Relaxed surfaces of Ni6Ge3Sb (Pmc21)

Miller indices refer to the conventional cell with roughly a = 5.0 Å, b = 7.8 Å, c = 6.6 Å. A slab's termination, or an adsorbate's site, needn't be the most stable one. Unless it was free, the lattice is the bulk crystal's, which may come from another functional.

A (010) slab (6 Ge, 12 Ni and 2 Sb atoms), relaxed in RPBE:
20
Lattice="5.1613 0 0 0 6.7681 0 0 0 20.525" pbc="T T F"
Sb 2.581 0.459 6.947
Ni 0 0.639 7.299
Ge 0 3.017 7.605
Ni 1.208 5.084 7.584
Ni 3.954 5.084 7.584
Ge 2.581 3.786 8.985
Ni 1.282 1.667 9.256
Ni 3.879 1.667 9.256
Ni 2.581 6.212 9.417
Ge 0 6.191 9.457
Ge 0 2.807 11.068
Ni 2.581 2.828 11.108
Ni 1.282 5.051 11.269
Ni 3.879 5.051 11.269
Ge 2.581 0.402 11.54
Ni 1.208 1.7 12.941
Ni 3.954 1.7 12.941
Ge 0 6.401 12.92
Ni 0 4.023 13.225
Sb 2.581 3.843 13.578

A (010) slab with H added as an adsorbate (6 Ge, 1 H, 12 Ni and 2 Sb atoms), relaxed in RPBE with the first 10 atoms held:
21
Lattice="5.1613 0 0 0 6.7681 0 0 0 20.525" pbc="T T F"
Sb 2.581 0.459 5.697
Ni 0 0.639 6.049
Ni 1.208 5.084 6.334
Ni 3.954 5.084 6.334
Ge 0 3.017 6.355
Ge 2.581 3.786 7.735
Ni 1.282 1.667 8.006
Ni 3.879 1.667 8.006
Ge 0 6.191 8.207
Ni 2.581 6.212 8.167
Ge 0 2.819 9.786
Ni 2.581 2.8 9.866
Ni 1.28 5.025 10.006
Ni 3.879 5.026 10.009
Ge 2.581 0.388 10.31
Ge 0 6.396 11.621
Ni 1.215 1.718 11.73
Ni 3.946 1.719 11.732
Ni 0 4.009 12.01
Sb 2.581 3.953 12.25
H 0 2.443 12.712

A (010) slab with H added as an adsorbate (6 Ge, 1 H, 12 Ni and 2 Sb atoms), relaxed in RPBE with the first 10 atoms held:
21
Lattice="5.1613 0 0 0 6.7681 0 0 0 20.525" pbc="T T F"
Sb 2.581 0.459 5.697
Ni 0 0.639 6.049
Ni 1.208 5.084 6.334
Ni 3.954 5.084 6.334
Ge 0 3.017 6.355
Ge 2.581 3.786 7.735
Ni 1.282 1.667 8.006
Ni 3.879 1.667 8.006
Ge 0 6.191 8.207
Ni 2.581 6.212 8.167
Ge 0 2.782 9.866
Ni 2.581 2.861 9.874
Ni 1.288 5.1 10.049
Ni 3.875 5.099 10.046
Ge 2.581 0.466 10.225
Ge 0 6.401 11.71
Ni 1.264 1.659 11.835
Ni 3.897 1.659 11.835
Ni 5.161 4.018 11.959
Sb 2.58 3.933 12.319
H 2.58 1.183 12.715

A (010) slab with S added as an adsorbate (6 Ge, 12 Ni, 1 S and 2 Sb atoms), relaxed in RPBE with the first 10 atoms held:
21
Lattice="5.1613 0 0 0 6.7681 0 0 0 20.525" pbc="T T F"
Sb 2.581 0.459 5.697
Ni 0 0.639 6.049
Ni 1.208 5.084 6.334
Ni 3.954 5.084 6.334
Ge 0 3.017 6.355
Ge 2.581 3.786 7.735
Ni 1.282 1.667 8.006
Ni 3.879 1.667 8.006
Ge 0 6.191 8.207
Ni 2.581 6.212 8.167
Ge 0 2.793 9.845
Ni 2.581 2.784 9.888
Ni 1.279 5.018 9.991
Ni 3.881 5.018 9.992
Ge 2.581 0.405 10.298
Ge -0.001 6.409 11.556
Ni 1.247 1.708 11.827
Ni 3.913 1.708 11.829
Ni 0 4.079 12.047
Sb 2.58 4.023 12.237
S 0 2.4 13.535

A (010) slab with S added as an adsorbate (6 Ge, 12 Ni, 1 S and 2 Sb atoms), relaxed in RPBE with the first 10 atoms held:
21
Lattice="5.1613 0 0 0 6.7681 0 0 0 20.525" pbc="T T F"
Sb 2.581 0.459 5.697
Ni 0 0.639 6.049
Ni 1.208 5.084 6.334
Ni 3.954 5.084 6.334
Ge 0 3.017 6.355
Ge 2.581 3.786 7.735
Ni 1.282 1.667 8.006
Ni 3.879 1.667 8.006
Ge 0 6.191 8.207
Ni 2.581 6.212 8.167
Ge 0 2.833 9.815
Ni 2.581 2.841 9.902
Ni 1.289 5.091 10.06
Ni 3.872 5.091 10.06
Ge 2.581 0.446 10.264
Ge 0 6.389 11.688
Ni 1.261 1.781 11.761
Ni 3.9 1.781 11.761
Ni 0 4.048 12.001
Sb 2.581 4.006 12.3
S 0 1.081 13.463
